Relaxed structures from a DFT study of Cu at the coincidence interface of Ir(111) with O-terminated α-quartz SiO2(0001)

They can include metastable forms and reference structures, such as a clean host or a free molecule. Learned potentials proposed many of the starting structures, and made any amorphous part.

A periodic cell (CuIr107), relaxed in r2SCAN:
108
Lattice="11.5349 0 0 0 11.5349 0 0 0 11.5349" pbc="T T T"
Ir 3.859 0 0.001
Cu 7.69 0 0
Ir 11.52 0 -0.001
Ir 1.923 1.922 0.001
Ir 5.77 1.918 0
Ir 9.61 1.919 0
Ir 3.849 3.841 0
Ir 7.689 3.829 0
Ir 11.531 3.841 0
Ir 1.922 5.767 0
Ir 5.768 5.767 0
Ir 9.611 5.767 0
Ir 3.849 7.693 0
Ir 7.69 7.705 0
Ir 11.53 7.694 0
Ir 1.922 9.612 0
Ir 5.769 9.615 0
Ir 9.609 9.616 0.001
Ir 1.922 0 1.922
Ir 5.769 0 1.921
Ir 9.61 -0.001 1.921
Ir 3.847 1.922 1.923
Ir 7.69 1.919 1.92
Ir 11.533 1.922 1.923
Ir 1.922 3.846 1.924
Ir 5.766 3.843 1.923
Ir 9.612 3.843 1.922
Ir 0.001 5.767 1.924
Ir 3.844 5.768 1.924
Ir 7.69 5.767 1.922
Ir 1.922 7.688 1.924
Ir 5.767 7.691 1.923
Ir 9.613 7.691 1.923
Ir 3.846 9.612 1.923
Ir 7.689 9.615 1.92
Ir 11.533 9.612 1.923
Ir 3.849 0 3.841
Ir 7.689 0 3.831
Ir 11.531 -0.001 3.842
Ir 1.922 1.924 3.846
Ir 5.767 1.923 3.844
Ir 9.612 1.922 3.843
Ir 3.845 3.844 3.845
Ir 7.689 3.841 3.842
Ir 11.533 3.843 3.844
Ir 1.922 5.767 3.846
Ir 5.766 5.767 3.846
Ir 9.613 5.767 3.847
Ir 3.846 7.691 3.844
Ir 7.689 7.694 3.841
Ir 11.534 7.691 3.845
Ir 1.922 9.611 3.847
Ir 5.767 9.613 3.843
Ir 9.612 9.612 3.843
Ir 1.922 0 5.768
Ir 5.768 0 5.768
Ir 9.611 0 5.768
Ir 0.001 1.924 5.768
Ir 3.843 1.923 5.768
Ir 7.69 1.922 5.768
Ir 1.922 3.845 5.768
Ir 5.766 3.847 5.768
Ir 9.614 3.847 5.768
Ir 0 5.767 5.767
Ir 3.844 5.768 5.768
Ir 7.689 5.767 5.768
Ir 1.923 7.689 5.768
Ir 5.766 7.688 5.768
Ir 9.613 7.688 5.768
Ir 0.001 9.611 5.768
Ir 3.843 9.611 5.767
Ir 7.689 9.613 5.768
Ir 3.848 0 7.694
Ir 7.69 0 7.704
Ir 11.531 0 7.694
Ir 1.922 1.923 7.689
Ir 5.767 1.922 7.692
Ir 9.612 1.922 7.692
Ir 3.845 3.843 7.691
Ir 7.69 3.841 7.694
Ir 11.533 3.844 7.691
Ir 1.923 5.767 7.69
Ir 5.766 5.767 7.688
Ir 9.614 5.768 7.689
Ir 3.846 7.692 7.691
Ir 7.689 7.693 7.694
Ir 11.534 7.69 7.691
Ir 1.922 9.611 7.689
Ir 5.767 9.613 7.692
Ir 9.612 9.611 7.691
Ir 1.922 -0.001 9.613
Ir 5.769 0 9.614
Ir 9.61 -0.001 9.614
Ir 3.846 1.922 9.612
Ir 7.69 1.919 9.615
Ir 11.533 1.922 9.613
Ir 1.922 3.846 9.611
Ir 5.766 3.844 9.612
Ir 9.612 3.843 9.612
Ir 0.001 5.767 9.611
Ir 3.843 5.767 9.611
Ir 7.689 5.767 9.613
Ir 1.922 7.688 9.611
Ir 5.767 7.692 9.613
Ir 9.613 7.691 9.612
Ir 3.846 9.612 9.612
Ir 7.689 9.615 9.615
Ir 11.532 9.612 9.613

A periodic cell (CuIr108), relaxed in r2SCAN:
109
Lattice="11.5349 0 0 0 11.5349 0 0 0 11.5349" pbc="T T T"
Ir 7.695 9.619 1.591
Ir 1.929 0.016 1.906
Ir 0.016 1.939 1.913
Ir 3.842 1.939 1.913
Ir 7.698 1.962 1.875
Ir 1.929 3.852 1.92
Ir 5.765 3.852 1.906
Ir 9.628 3.852 1.907
Ir 7.697 5.742 1.874
Ir 0.017 5.766 1.913
Ir 3.842 5.765 1.914
Ir 1.929 7.688 1.906
Ir 5.794 7.716 1.936
Ir 9.6 7.717 1.936
Ir 0.039 9.619 1.875
Ir 3.818 9.619 1.874
Ir 5.795 11.523 1.936
Ir 9.599 11.522 1.936
Ir 0.039 0.051 3.84
Ir 3.821 0.051 3.839
Ir 7.696 0.333 3.84
Ir 1.93 1.933 3.839
Ir 5.731 1.962 3.84
Ir 9.663 1.961 3.839
Ir 0.01 3.851 3.839
Ir 3.849 3.853 3.84
Ir 7.697 3.852 3.84
Ir 5.731 5.742 3.841
Ir 9.663 5.741 3.84
Ir 1.928 5.771 3.84
Ir 7.697 7.37 3.839
Ir 0.038 7.653 3.84
Ir 3.82 7.653 3.839
Ir 1.929 9.619 3.84
Ir 5.447 9.62 3.838
Cu 7.697 9.619 3.84
Ir 9.947 9.619 3.841
Ir 5.794 7.717 5.743
Ir 9.599 7.716 5.743
Ir 5.794 11.522 5.743
Ir 9.6 11.522 5.743
Ir 1.93 0.016 5.774
Ir 0.016 1.939 5.765
Ir 3.842 1.938 5.766
Ir 7.696 1.961 5.805
Ir 1.929 3.852 5.759
Ir 5.766 3.852 5.772
Ir 9.629 3.852 5.773
Ir 7.696 5.741 5.804
Ir 0.016 5.765 5.766
Ir 3.842 5.765 5.766
Ir 1.929 7.687 5.773
Ir 0.041 9.62 5.805
Ir 3.819 9.619 5.804
Ir 7.698 9.62 6.089
Ir 0.017 0.011 7.694
Ir 3.842 0.011 7.694
Ir 7.697 0.05 7.717
Ir 1.93 1.931 7.685
Ir 5.769 1.939 7.695
Ir 9.623 1.939 7.694
Ir 0.008 3.851 7.686
Ir 3.85 3.852 7.686
Ir 7.696 3.851 7.688
Ir 1.93 5.773 7.686
Ir 5.77 5.765 7.694
Ir 9.623 5.764 7.694
Ir 0.016 7.692 7.694
Ir 3.842 7.692 7.694
Ir 7.697 7.654 7.717
Ir 1.93 9.619 7.689
Ir 5.732 9.619 7.717
Ir 9.663 9.618 7.718
Ir 1.93 0.005 9.607
Ir 5.764 0.016 9.606
Ir 9.63 0.016 9.607
Ir 0.008 1.931 9.608
Ir 3.85 1.93 9.607
Ir 7.697 1.932 9.607
Ir 1.929 3.852 9.607
Ir 5.777 3.853 9.607
Ir 9.617 3.851 9.607
Ir 0.008 5.774 9.607
Ir 3.851 5.773 9.606
Ir 7.696 5.771 9.607
Ir 1.929 7.699 9.607
Ir 5.764 7.687 9.607
Ir 9.63 7.687 9.607
Ir 0.01 9.62 9.607
Ir 3.849 9.619 9.607
Ir 7.697 9.619 9.607
Ir 0.016 0.011 11.52
Ir 3.843 0.011 11.52
Ir 7.696 0.05 11.497
Ir 1.929 1.931 11.528
Ir 5.771 1.939 11.519
Ir 9.623 1.938 11.52
Ir 0.009 3.852 11.528
Ir 3.851 3.853 11.528
Ir 7.698 3.853 11.526
Ir 1.929 5.772 11.529
Ir 5.77 5.764 11.52
Ir 9.625 5.764 11.519
Ir 0.017 7.692 11.52
Ir 3.842 7.692 11.52
Ir 7.697 7.653 11.497
Ir 1.929 9.62 11.525
Ir 5.731 9.621 11.496
Ir 9.662 9.62 11.497

A periodic cell (CuIr78O48Si20), relaxed in r2SCAN with the first 25 atoms held:
147
Lattice="9.5154 2.3545 0 -6.7967 7.0634 0 0.8996 0.0481 23.8872" pbc="T T T"
Ir -0.681 1.996 0.01
Ir 1.991 2.03 0.013
Ir 4.711 2.02 0.024
Ir 7.373 2.006 0.012
Ir -2.09 4.313 0.049
Ir -0.788 6.667 0.036
Ir 4.712 6.738 0.035
Ir 0.621 4.396 0.058
Si 3.661 5.939 20.969
Si 1.976 1.242 21.064
Si 6.921 3.018 21.11
Si -1.114 5.531 21.125
O 3.867 4.544 21.793
O -5.101 6.904 21.824
O 6.925 4.425 21.892
O 2.847 6.952 21.947
O -1.066 4.178 21.991
O 1.692 2.418 22.22
O -1.355 6.789 22.16
O 6.952 1.861 22.285
Ir 4.201 4.455 23.779
Ir -5.232 6.776 23.821
Ir 6.935 4.45 23.862
Ir -2.529 6.747 23.866
Ir 2.864 6.812 23.873
Ir 3.353 1.251 2.135
Ir 4.705 3.605 2.119
Ir 7.442 3.607 2.113
Ir -4.798 5.965 2.131
Ir 0.641 5.966 2.125
Ir 3.349 5.956 2.149
Ir 2.007 8.316 2.113
Ir 0.648 1.227 2.192
Ir -0.716 3.583 2.196
Ir 2.025 3.605 2.178
Ir -2.089 5.93 2.21
Ir 6.065 5.938 2.17
Ir -0.717 8.301 2.226
Ir -2.065 2.796 4.36
Ir 0.668 2.799 4.389
Ir 3.381 2.8 4.367
Ir 6.098 2.797 4.386
Ir 8.817 2.797 4.367
Ir -0.701 5.149 4.372
Ir 4.734 5.145 4.382
Ir -3.423 5.16 4.385
Ir 2.027 5.157 4.374
Ir -4.784 7.5 4.368
Ir -2.053 7.511 4.405
Ir 0.666 7.503 4.373
Ir 3.378 7.493 4.388
Ir -0.682 2.006 6.61
Ir 2.042 2.016 6.6
Ir 4.754 2.01 6.61
Ir 7.469 2.018 6.6
Ir -2.044 4.359 6.604
Ir 0.675 4.37 6.597
Ir 3.403 4.367 6.615
Ir 6.11 4.372 6.586
Ir -6.12 6.711 6.584
Ir -3.395 6.715 6.61
Ir -0.672 6.729 6.604
Ir 2.034 6.717 6.604
Ir 4.758 6.715 6.605
Ir 0.695 1.213 8.784
Ir 3.434 1.239 8.824
Ir -0.666 3.58 8.775
Ir 2.078 3.592 8.816
Ir 4.776 3.58 8.825
Ir 7.504 3.569 8.805
Ir -4.749 5.929 8.752
Ir -2.026 5.941 8.837
Ir 0.708 5.94 8.817
Ir 6.157 5.927 8.842
Ir 2.059 8.254 8.844
Ir 3.425 5.909 8.878
Ir -0.657 8.265 8.853
Ir 2.061 0.471 10.905
Ir 0.73 2.792 10.905
Ir 6.175 2.801 10.937
Ir 8.891 2.769 10.939
Ir -0.677 5.131 10.937
Ir -1.943 2.771 11.025
Ir 3.44 2.815 10.994
Ir 4.876 5.136 11.014
Ir -3.384 5.2 10.973
Ir 2.066 5.157 11.018
Ir -2.005 7.513 11.042
Ir 0.699 7.496 11.029
Ir 3.486 7.507 10.981
O 4.818 7.742 12.688
O 9.289 2.501 12.839
O 3.374 2.824 12.949
O 5.445 5.216 12.922
O 0.676 7.498 13.024
O -2.071 7.603 13.02
Cu 0.277 3.786 13.122
O 1.715 5.033 13.065
O -1.172 2.625 13.208
Si 5.308 6.588 13.773
Si -0.517 1.288 13.92
Si 4.318 1.874 13.851
Si 0.938 6.218 13.928
O 5.584 2.725 14.411
O -0.373 5.319 14.412
O -2.936 4.892 14.534
O 0.907 1.756 14.567
O 4.24 6.218 14.892
O 8.11 3.042 15.104
O 3.478 1.41 15.157
O 1.713 6.573 15.283
Si -1.62 5.057 15.444
Si 6.612 2.822 15.646
Si 1.974 1.261 15.687
Si 3.083 6.046 15.963
O -5.066 6.789 16.133
O -1.4 3.664 16.238
O 2.922 4.515 16.437
O -1.594 6.255 16.526
O -0.236 8.51 16.455
O 6.343 4.074 16.648
O 1.774 2.192 16.985
O 3.427 6.978 17.217
Si 7.277 5.194 17.364
Si -0.758 7.34 17.41
Si 3.926 8.472 17.514
Si 2.404 3.529 17.618
O 9.478 2.267 18.045
O 0.561 6.72 18.113
O 6.287 6.178 18.159
O -1.176 2.229 18.405
O 1.211 4.238 18.441
O -1.774 7.942 18.499
O 3.652 3.147 18.556
O -4.435 6.065 18.651
Si 9.157 3.406 19.127
Si 1.219 5.683 19.165
Si -3.579 4.868 19.339
Si 4.448 2.058 19.434
O 2.754 5.902 19.62
O 0.998 1.576 19.823
O -2.222 5.476 19.959
O 5.663 2.83 20.142
O 8.255 2.742 20.272
O 3.492 1.391 20.548
O 0.339 5.744 20.494
O 5.109 6.508 20.519

A periodic cell (CuIr77O48Si20), relaxed in r2SCAN with the first 25 atoms held:
146
Lattice="9.5154 2.3545 0 -6.7967 7.0634 0 0.8996 0.0481 23.8872" pbc="T T T"
Ir -0.681 1.996 0.01
Ir 1.991 2.03 0.013
Ir 4.711 2.02 0.024
Ir 7.373 2.006 0.012
Ir -2.09 4.313 0.049
Ir -0.788 6.667 0.036
Ir 4.712 6.738 0.035
Ir 0.621 4.396 0.058
Si 3.661 5.939 20.969
Si 1.976 1.242 21.064
Si 6.921 3.018 21.11
Si -1.114 5.531 21.125
O 3.867 4.544 21.793
O -5.101 6.904 21.824
O 6.925 4.425 21.892
O 2.847 6.952 21.947
O -1.066 4.178 21.991
O 1.692 2.418 22.22
O -1.355 6.789 22.16
O 6.952 1.861 22.285
Ir 4.201 4.455 23.779
Ir -5.232 6.776 23.821
Ir 6.935 4.45 23.862
Ir -2.529 6.747 23.866
Ir 2.864 6.812 23.873
Ir 3.334 1.26 2.139
Ir 4.685 3.611 2.119
Ir 7.419 3.607 2.121
Ir -4.82 5.971 2.14
Ir 0.622 5.971 2.129
Ir 1.986 8.317 2.12
Ir 0.623 1.234 2.194
Ir -0.739 3.589 2.202
Ir 2.002 3.607 2.185
Ir -2.11 5.934 2.211
Ir 6.037 5.942 2.176
Ir 3.325 5.96 2.155
Ir -0.747 8.306 2.236
Ir -2.112 2.809 4.37
Ir 0.618 2.809 4.401
Ir 3.331 2.813 4.387
Ir 6.054 2.802 4.405
Ir 8.77 2.813 4.365
Ir -3.468 5.173 4.391
Ir -0.751 5.158 4.386
Ir 1.972 5.165 4.386
Ir 4.685 5.156 4.385
Ir -4.832 7.512 4.372
Ir -2.113 7.515 4.423
Ir 0.614 7.516 4.384
Ir 3.332 7.506 4.409
Ir -0.758 2.029 6.626
Ir 1.97 2.024 6.62
Ir 4.682 2.032 6.616
Ir 7.396 2.034 6.618
Ir -2.117 4.372 6.634
Ir 0.609 4.386 6.611
Ir 3.333 4.379 6.62
Ir 6.03 4.388 6.594
Ir -6.191 6.73 6.6
Ir -3.463 6.733 6.627
Ir -0.746 6.747 6.61
Ir 1.964 6.726 6.617
Ir 4.684 6.735 6.624
Ir 0.598 1.24 8.783
Ir -0.782 3.592 8.827
Ir 4.662 3.581 8.836
Ir 7.397 3.598 8.818
Ir -4.862 5.947 8.798
Ir -2.129 5.96 8.85
Ir 0.62 5.956 8.848
Ir 1.951 8.285 8.802
Ir 3.303 1.238 8.887
Ir 1.945 3.593 8.882
Ir 3.317 5.932 8.868
Ir 6.056 5.957 8.859
Ir -0.772 8.277 8.864
Ir 6.073 2.803 10.949
Ir 8.758 2.772 10.905
Ir 1.885 0.503 10.967
Ir 3.314 2.823 11.025
Ir 0.541 2.851 10.987
Ir 4.749 5.136 10.992
Ir -3.546 5.231 10.964
Ir -0.806 5.196 10.966
Ir 1.967 5.163 11.007
Ir -2.115 7.535 11.049
Ir 0.593 7.519 11.035
Cu 3.308 7.47 11.038
Ir -2.128 2.869 11.255
O 0.371 0.175 12.623
O -0.569 2.647 12.793
O 5.978 5.222 12.821
O -4.369 5.35 12.787
O 1.997 5.186 12.943
O 3.352 2.823 12.975
O 0.716 7.497 13.007
O -2.113 7.604 13.014
Si -0.145 1.318 13.693
Si 1.039 6.142 13.835
Si 5.584 6.521 13.802
Si 4.339 1.888 13.857
O 5.646 2.744 14.29
O -0.286 5.306 14.262
O 1.093 1.752 14.599
O 8.194 3.082 14.603
O -2.776 4.755 14.744
O 4.384 5.966 14.701
O 3.617 1.447 15.236
O 1.846 6.499 15.191
Si 6.799 2.899 15.406
Si -1.362 5.09 15.443
Si 2.106 1.264 15.749
Si 3.228 5.939 15.814
O -4.965 6.787 16.139
O 6.616 4.216 16.34
O 6.787 1.603 16.363
O -1.074 3.788 16.366
O 3.03 4.434 16.361
O -1.363 6.384 16.415
O 3.609 6.891 17.049
O 1.855 2.172 17.053
Si -2.046 2.87 17.287
Si -0.619 7.511 17.316
Si 4.015 8.384 17.466
Si 2.442 3.571 17.601
O 0.635 6.895 18.14
O 2.754 9.177 18.07
O 6.423 6.091 18.158
O -1.093 2.092 18.31
O 1.234 4.359 18.328
O -1.725 8.102 18.343
O 3.641 3.25 18.626
O -4.36 5.97 18.605
Si 9.191 3.293 19.102
Si 1.23 5.766 19.129
Si -3.523 4.783 19.316
Si 4.447 2.091 19.402
O 2.759 5.958 19.616
O 0.986 1.533 19.828
O -2.218 5.466 19.965
O 8.235 2.706 20.249
O 5.645 2.823 20.176
O 3.483 1.363 20.483
O 0.326 5.74 20.453
O 5.128 6.449 20.49

A periodic cell (CuIr77O48Si20), relaxed in r2SCAN with the first 25 atoms held:
146
Lattice="9.5154 2.3545 0 -6.7967 7.0634 0 0.8996 0.0481 23.8872" pbc="T T T"
Ir -0.681 1.996 0.01
Ir 1.991 2.03 0.013
Ir 4.711 2.02 0.024
Ir 7.373 2.006 0.012
Ir -2.09 4.313 0.049
Ir -0.788 6.667 0.036
Ir 4.712 6.738 0.035
Ir 0.621 4.396 0.058
Si 3.661 5.939 20.969
Si 1.976 1.242 21.064
Si 6.921 3.018 21.11
Si -1.114 5.531 21.125
O 3.867 4.544 21.793
O -5.101 6.904 21.824
O 6.925 4.425 21.892
O 2.847 6.952 21.947
O -1.066 4.178 21.991
O 1.692 2.418 22.22
O -1.355 6.789 22.16
O 6.952 1.861 22.285
Ir 4.201 4.455 23.779
Ir -5.232 6.776 23.821
Ir 6.935 4.45 23.862
Ir -2.529 6.747 23.866
Ir 2.864 6.812 23.873
Ir 3.337 1.253 2.14
Ir 4.69 3.609 2.119
Ir 7.426 3.605 2.119
Ir -4.819 5.969 2.138
Ir 0.627 5.969 2.128
Ir 1.993 8.32 2.122
Ir 0.631 1.229 2.198
Ir -0.732 3.587 2.203
Ir 2.007 3.606 2.186
Ir -2.107 5.928 2.212
Ir 6.043 5.938 2.176
Ir 3.33 5.958 2.154
Ir -0.736 8.303 2.231
Ir -2.102 2.804 4.365
Ir 0.631 2.804 4.396
Ir 3.343 2.8 4.379
Ir 6.058 2.801 4.393
Ir 8.782 2.813 4.381
Ir 4.695 5.149 4.389
Ir -3.458 5.167 4.388
Ir -0.739 5.154 4.389
Ir 1.984 5.157 4.388
Ir -4.812 7.5 4.388
Ir -2.09 7.514 4.412
Ir 0.627 7.513 4.383
Ir 3.338 7.496 4.418
Ir -0.742 2.012 6.618
Ir 1.985 2.023 6.619
Ir 4.7 2.022 6.621
Ir 7.415 2.024 6.627
Ir -2.093 4.364 6.632
Ir 0.624 4.377 6.615
Ir 3.35 4.373 6.62
Ir 6.053 4.377 6.598
Ir -6.175 6.727 6.604
Ir -3.452 6.727 6.624
Ir -0.727 6.738 6.614
Ir 1.983 6.722 6.618
Ir 4.707 6.727 6.614
Ir 0.618 1.248 8.785
Ir -0.756 3.592 8.809
Ir 4.689 3.568 8.831
Ir 7.426 3.585 8.82
Ir -4.819 5.946 8.772
Ir 0.627 5.927 8.842
Ir 6.106 5.948 8.846
Ir 1.976 8.254 8.845
Ir 3.338 1.226 8.883
Ir 1.959 3.589 8.883
Ir -2.088 5.941 8.857
Ir 3.348 5.902 8.878
Ir -0.738 8.245 8.879
Ir 8.778 2.756 10.937
Ir 1.911 0.504 10.967
Ir 0.542 2.847 10.969
Ir 3.337 2.799 11.019
Ir 6.104 2.794 10.951
Ir 2.012 5.135 11.015
Ir 4.771 5.134 10.986
Ir -3.506 5.239 10.953
Cu -0.767 5.193 11.023
Ir -2.084 7.527 11.039
Ir 0.638 7.503 11.04
Ir 3.384 7.494 10.967
Ir -2.104 2.875 11.277
O 0.337 0.276 12.68
O 4.878 7.626 12.717
O -0.596 2.737 12.793
O 5.959 5.24 12.813
O 3.323 2.789 12.967
O 1.949 5.123 12.951
O 0.69 7.456 13.006
O -2.116 7.577 13.005
Si -0.2 1.417 13.727
Si 4.309 1.854 13.848
Si 1.011 6.103 13.838
Si 5.492 6.527 13.767
O 5.599 2.726 14.296
O -0.321 5.298 14.28
O 8.123 3.171 14.609
O -2.862 4.887 14.616
O 1.022 1.839 14.663
O 4.377 5.917 14.728
O 3.561 1.406 15.21
O 1.834 6.472 15.182
Si 6.747 2.887 15.414
Si -1.459 5.112 15.4
Si 2.058 1.267 15.755
Si 3.203 5.912 15.825
O -5.041 6.786 16.113
O 6.78 1.558 16.326
O -1.237 3.772 16.284
O 6.523 4.158 16.402
O 3.002 4.41 16.375
O -1.425 6.372 16.418
O 3.589 6.874 17.05
O 1.871 2.138 17.095
Si 7.412 5.193 17.286
Si -0.641 7.49 17.301
Si 3.997 8.37 17.456
Si 2.433 3.552 17.625
O 0.612 6.864 18.121
O 2.75 9.151 18.097
O -1.063 2.089 18.247
O 6.402 6.044 18.206
O 1.219 4.339 18.344
O -1.726 8.112 18.331
O 3.638 3.257 18.649
O -4.343 5.959 18.562
Si 9.194 3.302 19.089
Si 1.223 5.757 19.128
Si -3.527 4.785 19.32
Si 4.447 2.087 19.404
O 2.754 5.952 19.615
O 0.985 1.539 19.827
O -2.217 5.468 19.96
O 8.227 2.733 20.235
O 5.642 2.814 20.184
O 3.482 1.35 20.479
O 0.326 5.748 20.456
O 5.119 6.479 20.504

A periodic cell (CuIr77O48Si20), relaxed in r2SCAN with the first 25 atoms held:
146
Lattice="9.5154 2.3545 0 -6.7967 7.0634 0 0.8996 0.0481 23.8872" pbc="T T T"
Ir -0.681 1.996 0.01
Ir 1.991 2.03 0.013
Ir 4.711 2.02 0.024
Ir 7.373 2.006 0.012
Ir -2.09 4.313 0.049
Ir -0.788 6.667 0.036
Ir 4.712 6.738 0.035
Ir 0.621 4.396 0.058
Si 3.661 5.939 20.969
Si 1.976 1.242 21.064
Si 6.921 3.018 21.11
Si -1.114 5.531 21.125
O 3.867 4.544 21.793
O -5.101 6.904 21.824
O 6.925 4.425 21.892
O 2.847 6.952 21.947
O -1.066 4.178 21.991
O 1.692 2.418 22.22
O -1.355 6.789 22.16
O 6.952 1.861 22.285
Ir 4.201 4.455 23.779
Ir -5.232 6.776 23.821
Ir 6.935 4.45 23.862
Ir -2.529 6.747 23.866
Ir 2.864 6.812 23.873
Ir 3.327 1.257 2.139
Ir 4.676 3.616 2.117
Ir 7.41 3.611 2.121
Ir -4.825 5.972 2.14
Ir 0.612 5.973 2.132
Ir 1.977 8.322 2.12
Ir 0.614 1.236 2.192
Ir -0.746 3.594 2.203
Ir 1.991 3.609 2.186
Ir -2.117 5.938 2.209
Ir 6.03 5.945 2.175
Ir 3.316 5.96 2.158
Ir -0.752 8.308 2.227
Ir 1.944 0.454 4.376
Ir -2.129 2.812 4.366
Ir 0.6 2.811 4.406
Ir 3.31 2.808 4.371
Ir 6.029 2.812 4.386
Ir 8.75 2.818 4.373
Ir -3.487 5.182 4.385
Ir -0.776 5.159 4.396
Ir 1.955 5.169 4.386
Ir 4.664 5.161 4.395
Ir -2.121 7.533 4.417
Ir 0.603 7.516 4.389
Ir 3.309 7.516 4.396
Ir -0.789 2.036 6.636
Ir 1.941 2.033 6.626
Ir 4.657 2.04 6.61
Ir 7.371 2.041 6.619
Ir -2.138 4.383 6.608
Ir 0.578 4.391 6.614
Ir 3.3 4.384 6.617
Ir 6.005 4.393 6.595
Ir -6.219 6.742 6.599
Ir -3.492 6.741 6.624
Ir 1.93 6.739 6.622
Ir 4.662 6.74 6.613
Ir -0.773 6.759 6.601
Ir 0.563 1.272 8.798
Ir 4.626 3.598 8.817
Ir 3.281 5.939 8.832
Ir -4.873 5.964 8.775
Ir -2.152 5.975 8.842
Ir 0.56 5.954 8.839
Ir 6.004 5.962 8.813
Ir 1.911 8.299 8.831
Ir 3.273 1.252 8.898
Ir -0.811 3.595 8.862
Ir 1.921 3.605 8.892
Ir 7.351 3.627 8.853
Ir -0.8 8.293 8.867
Ir -3.546 5.224 10.939
Ir 3.307 7.521 10.916
Ir 1.852 0.498 10.982
Ir 0.478 2.847 11.047
Ir 3.291 2.831 11.037
Ir 6.016 2.819 10.96
Ir 8.694 2.812 10.958
Cu 4.615 5.134 10.986
Ir -0.84 5.181 10.966
Ir 1.922 5.18 10.987
Ir 0.567 7.532 11.046
Ir -2.267 2.85 11.069
Ir -2.154 7.543 11.068
O 9.876 2.483 12.598
O 5.049 7.409 12.703
O 2.043 5.209 12.905
O 0.155 2.722 12.995
O 3.463 2.913 12.984
O 6.703 5.345 13.016
O 0.717 7.512 13.011
O -2.131 7.649 13.036
Si 0.131 1.296 13.761
Si 1.149 6.186 13.843
Si 5.841 6.48 13.807
Si 4.475 1.982 13.857
O 5.858 2.792 14.15
O -0.133 5.368 14.389
O 1.448 1.189 14.63
O 8.373 3.248 14.654
O -2.728 5.095 14.69
O 4.681 5.871 14.75
O 2.109 6.601 15.071
O 3.889 1.659 15.334
Si 6.934 2.995 15.353
Si -1.319 5.23 15.469
Si 3.449 6.033 15.776
Si 2.425 1.27 15.878
O 6.889 1.695 16.317
O 6.641 4.269 16.322
O -1.154 3.896 16.371
O 3.172 4.585 16.421
O -1.269 6.498 16.46
O -4.378 6.897 16.579
O 1.882 2.365 16.926
O 3.758 7.075 16.954
Si -2.081 2.947 17.294
Si -0.549 7.659 17.317
Si 2.473 3.711 17.581
Si 4.143 8.488 17.587
O 9.623 2.283 17.959
O 6.351 6.141 18.162
O 0.68 7.07 18.202
O 5.098 1.189 18.297
O -1.117 2.198 18.336
O 1.233 4.503 18.25
O 3.581 3.318 18.686
O -4.533 5.925 18.938
Si 9.18 3.366 19.073
Si 1.238 5.867 19.123
Si 4.427 2.155 19.408
Si -3.546 4.748 19.41
O 2.782 6.017 19.605
O 0.963 1.571 19.851
O -2.212 5.451 19.967
O 8.202 2.716 20.181
O 5.611 2.86 20.221
O 0.324 5.76 20.441
O 3.475 1.36 20.457
O 5.189 6.345 20.595
